Relaxed surfaces of Ba2Zr2Al7 (P-3m1)

Miller indices refer to the conventional cell with roughly a = 5.5 Å, c = 11.2 Å. A slab's termination, or an adsorbate's site, needn't be the most stable one. Unless it was free, the lattice is the bulk crystal's, which may come from another functional.

A (0001) slab (7 Al, 2 Ba and 2 Zr atoms), relaxed in r2SCAN:
11
Lattice="5.2613 0 0 -2.6307 4.5565 0 0 0 25.0103" pbc="T T F"
Ba 2.631 1.519 7.983
Al 0 1.547 10.383
Al -1.291 3.783 10.383
Al 1.291 3.783 10.383
Zr 2.631 1.519 11.894
Al 0 0 12.505
Zr 0 3.038 13.117
Al 1.34 0.774 14.628
Al 3.921 0.774 14.628
Al 2.631 3.009 14.628
Ba 0 3.038 17.028
